Relaxed point defects in Ca2GdO3 (P-3m1)

Each is one defect in a periodic cell, named by the atoms that it adds and removes. Nearby atoms may have rearranged, and its site needn't be the most stable one. Unless it was free, the lattice is the bulk crystal's, which may come from another functional.

One O vacancy (Ca32Gd16O47, net moment 0.3 μB), relaxed in r2SCAN:
95
Lattice="0 -11.716 0.0068 6.7844 -5.8531 -8.4409 0 23.4223 16.875" pbc="T T T"
O 6.782 -13.658 -6.984
O 6.774 -7.807 -6.985
Ca 5.081 -12.684 -5.599
Ca 6.784 -9.756 -5.591
Ca 5.09 -6.832 -5.595
O 3.395 -11.712 -4.212
O 5.091 -8.779 -4.213
O 6.783 -5.849 -4.211
O 5.084 -2.922 -4.228
Ca 5.046 -4.898 -2.875
Ca 6.782 -1.9 -2.88
Ca 5.079 -10.726 -2.843
Ca 3.386 -7.814 -2.84
Ca 3.39 -1.948 -2.841
O 3.35 -3.896 -1.463
O 5.072 -0.936 -1.464
O 3.386 -9.756 -1.44
O 5.086 -6.86 -1.446
O 1.706 -6.826 -1.436
O 1.693 -0.968 -1.449
O 6.779 1.945 -1.432
Gd 1.683 -8.789 0.007
Gd 0.012 -5.856 0.005
Gd 3.428 -5.831 -0.001
Gd 1.688 -2.919 0.007
Gd 5.051 -2.917 0.011
Gd 0.013 0.006 0.005
Gd 3.397 -0.012 0.006
Gd 5.08 2.927 0.002
O 1.7 -4.886 1.448
O 5.1 0.965 1.439
O 3.394 3.906 1.44
O 5.084 -4.9 1.487
O 3.358 -1.941 1.49
O 6.778 -1.942 1.491
O 1.701 0.978 1.458
O 6.772 3.861 1.476
Ca 3.394 -3.906 2.849
Ca 1.691 -0.979 2.848
Ca 5.088 -0.984 2.848
Ca 0 1.955 2.846
Ca 3.398 1.952 2.838
Ca 1.706 4.885 2.836
Ca 5.093 4.878 2.848
O 0.001 -5.846 4.221
O 1.692 -2.93 4.228
O 3.401 -0.002 4.224
O 1.699 2.93 4.217
O 5.089 2.92 4.221
O 3.39 5.855 4.222
O 5.09 8.781 4.223
Ca 0.001 -1.953 5.604
Ca 1.744 0.95 5.565
Ca 5.099 0.975 5.599
Ca 3.394 3.903 5.599
Ca 1.704 6.842 5.595
Ca 5.092 6.831 5.594
Ca 3.402 9.752 5.591
O 3.42 1.953 6.981
O 1.731 4.909 6.983
O 5.1 4.884 6.991
O 3.388 7.811 6.992
O 6.779 7.813 6.989
O 1.723 10.705 6.973
O 5.098 10.742 6.994
O 6.776 13.668 6.993
Gd 1.689 2.914 8.446
Gd 0.006 5.798 8.433
Gd 3.412 5.848 8.444
Gd 1.686 8.791 8.442
Gd 5.079 8.783 8.44
Gd 0.032 11.7 8.445
Gd 3.391 11.721 8.434
Gd 5.07 14.649 8.441
O 1.693 6.816 9.874
O 5.095 6.832 9.897
O 3.384 9.755 9.887
O 1.723 12.667 9.926
O 5.095 12.685 9.884
O 3.401 15.628 9.914
Ca 0 7.79 11.293
Ca 3.386 7.805 11.28
Ca 1.692 10.729 11.289
Ca 0 13.658 11.271
Ca 3.39 13.664 11.283
Ca 1.695 16.583 11.284
O 1.695 8.772 12.662
O 0.001 11.704 12.667
O 1.697 14.636 12.667
O 0 17.564 12.664
O 3.383 17.567 12.658
Ca -0.001 9.756 14.04
Ca 1.694 12.685 14.034
Ca 0.001 15.611 14.033
Ca 1.686 18.544 14.035
